Relaxed surfaces of TiNb5 (P-3m1)

Miller indices refer to the conventional cell with roughly a = 4.6 Å, c = 5.8 Å. A slab's termination, or an adsorbate's site, needn't be the most stable one. Unless it was free, the lattice is the bulk crystal's, which may come from another functional.

A (10-12) slab (25 Nb and 5 Ti atoms, net moment 3.8 μB), relaxed in r2SCAN+rVV10:
30
Lattice="4.6257 0 0 0 9.8603 0 0 0 24.234" pbc="T T F"
Nb 2.313 0.076 7.53
Ti 2.313 6.643 7.478
Nb 0 1.672 7.55
Nb 2.313 3.377 7.636
Nb 0 4.978 7.558
Nb 0 8.378 7.588
Nb 0 6.62 9.719
Nb 2.313 1.728 9.796
Ti 0 3.363 9.764
Nb 2.313 5.028 9.787
Nb 2.313 8.299 9.757
Nb 0 0.127 9.852
Ti 2.313 0.095 12.117
Nb 2.313 3.348 12.089
Nb 0 5.025 12.117
Nb 2.313 6.702 12.145
Nb 0 8.285 12.059
Nb 0 1.765 12.175
Nb 0 0.063 14.382
Nb 2.313 5.022 14.447
Nb 2.313 8.322 14.438
Nb 2.313 1.751 14.477
Nb 0 3.431 14.515
Ti 0 6.687 14.47
Nb 0 1.673 16.646
Nb 2.313 6.673 16.598
Nb 2.313 0.114 16.704
Nb 0 5.072 16.676
Nb 0 8.378 16.684
Ti 2.313 3.407 16.756

A (11-20) slab (25 Nb and 5 Ti atoms, net moment 3 μB), relaxed in r2SCAN+rVV10:
30
Lattice="5.7474 0 0 0 8.012 0 0 0 24.0314" pbc="T T F"
Ti 0 0 7.449
Nb 2.874 0 7.548
Nb 1.04 2.717 7.48
Nb 3.926 2.7 7.507
Nb 1.821 5.312 7.507
Nb 4.708 5.295 7.48
Nb 1.887 1.349 9.699
Nb 4.776 1.34 9.681
Ti 0 4.006 9.694
Nb 2.874 4.006 9.719
Nb 0.971 6.672 9.681
Nb 3.86 6.663 9.699
Ti 0 0 12.016
Nb 2.874 0 12.016
Nb 1.025 2.636 12.016
Nb 3.924 2.675 12.016
Nb 1.823 5.337 12.016
Nb 4.722 5.376 12.016
Nb 1.887 1.349 14.332
Ti 0 4.006 14.337
Nb 2.874 4.006 14.312
Nb 3.86 6.663 14.332
Nb 4.776 1.34 14.35
Nb 0.971 6.672 14.35
Nb 2.874 0 16.484
Nb 3.926 2.7 16.524
Nb 1.821 5.312 16.524
Ti 0 0 16.583
Nb 1.04 2.717 16.551
Nb 4.708 5.295 16.551

A (10-10) slab (15 Nb and 3 Ti atoms, net moment 4.4 μB), relaxed in r2SCAN+rVV10 with the first 6 atoms held:
18
Lattice="4.6257 0 0 0 5.7474 0 0 0 25.4627" pbc="T T F"
Ti 2.313 0 11.396
Nb 2.313 2.874 11.396
Nb 0 1.846 12.731
Nb 0 4.744 12.731
Nb 2.313 1.004 14.067
Nb 2.313 3.902 14.067
Ti 0 0.081 7.48
Nb 0 2.992 7.626
Nb 2.313 1.879 8.731
Nb 2.313 4.719 8.706
Nb 0 1.015 10
Nb 0 3.882 10.077
Nb 0 2.886 15.446
Ti 0 5.745 15.474
Nb 2.313 1.923 16.72
Nb 2.313 4.83 16.754
Nb 0 0.964 17.949
Nb 0 3.881 17.912

A (0001) slab (20 Nb and 4 Ti atoms, net moment 2.6 μB), relaxed in r2SCAN+rVV10:
24
Lattice="4.6257 0 0 0 8.012 0 0 0 26.2749" pbc="T T F"
Ti 0 7.944 7.666
Nb 2.313 1.388 8.569
Nb 0 5.253 8.561
Nb 2.313 6.696 9.277
Nb 0 2.624 9.367
Nb 2.313 4.036 10.187
Nb 0 7.973 10.281
Nb 2.313 1.329 11.323
Nb 0 5.335 11.286
Nb 0 2.676 12.185
Nb 2.313 6.659 12.165
Ti 2.313 4.012 13.138
Ti 0 8.006 13.136
Nb 2.313 1.33 14.09
Nb 0 5.359 14.11
Nb 0 2.677 14.952
Nb 2.313 6.683 14.989
Nb 2.313 4.045 15.993
Nb 0 7.982 16.087
Nb 2.313 1.382 16.908
Nb 0 5.322 16.998
Nb 0 2.618 17.706
Nb 2.313 6.765 17.714
Ti 2.313 4.074 18.608

A (10-13) slab (60 Nb and 12 Ti atoms, net moment 10.5 μB), relaxed in r2SCAN+rVV10:
72
Lattice="4.6257 0 0 0 26.6432 0 0 0 25.15" pbc="T T F"
Ti 0 0.084 7.62
Nb 2.313 1.795 7.899
Nb 0 15.141 8.005
Nb 0 3.286 8.075
Nb 2.313 16.684 8.068
Nb 0 18.171 8.325
Nb 2.313 4.868 8.381
Nb 2.313 19.891 8.747
Nb 0 6.516 8.758
Nb 0 21.435 8.901
Nb 2.313 8.097 8.951
Ti 2.313 23.07 9.098
Ti 0 9.732 9.155
Nb 2.313 11.414 9.505
Nb 0 24.639 9.519
Nb 2.313 26.239 9.633
Nb 0 12.924 9.683
Nb 2.313 14.551 9.898
Nb 0 1.231 10.005
Nb 2.313 2.905 10.388
Nb 0 16.246 10.369
Nb 0 4.505 10.577
Nb 2.313 17.834 10.559
Ti 0 19.448 10.801
Ti 2.313 6.119 10.864
Nb 0 7.76 11.173
Nb 2.313 21.094 11.158
Nb 2.313 9.333 11.373
Nb 0 22.649 11.391
Nb 0 10.984 11.664
Nb 2.313 24.311 11.702
Nb 2.313 12.615 12.04
Nb 0 25.932 12.077
Nb 0 14.175 12.247
Nb 2.313 0.848 12.309
Ti 0 2.495 12.588
Ti 2.313 15.786 12.562
Nb 0 17.433 12.841
Nb 2.313 4.105 12.903
Nb 0 5.666 13.11
Nb 2.313 18.992 13.073
Nb 0 20.613 13.448
Nb 2.313 7.296 13.486
Nb 0 8.948 13.777
Nb 2.313 22.275 13.759
Nb 2.313 10.521 13.977
Nb 0 23.83 13.992
Ti 0 12.162 14.286
Ti 2.313 25.476 14.349
Nb 0 0.447 14.591
Nb 2.313 13.775 14.573
Nb 2.313 2.035 14.781
Nb 0 15.376 14.762
Nb 2.313 17.049 15.145
Nb 0 3.73 15.252
Nb 2.313 5.357 15.467
Nb 0 18.685 15.517
Nb 0 6.866 15.645
Nb 2.313 20.285 15.631
Ti 2.313 8.549 15.995
Ti 0 21.854 16.052
Nb 0 10.183 16.199
Nb 2.313 23.489 16.249
Nb 2.313 11.765 16.392
Nb 0 25.034 16.403
Nb 2.313 0.11 16.825
Nb 0 13.413 16.77
Nb 0 1.597 17.082
Nb 2.313 3.139 17.145
Nb 2.313 14.995 17.075
Nb 0 16.486 17.251
Ti 2.313 18.197 17.53
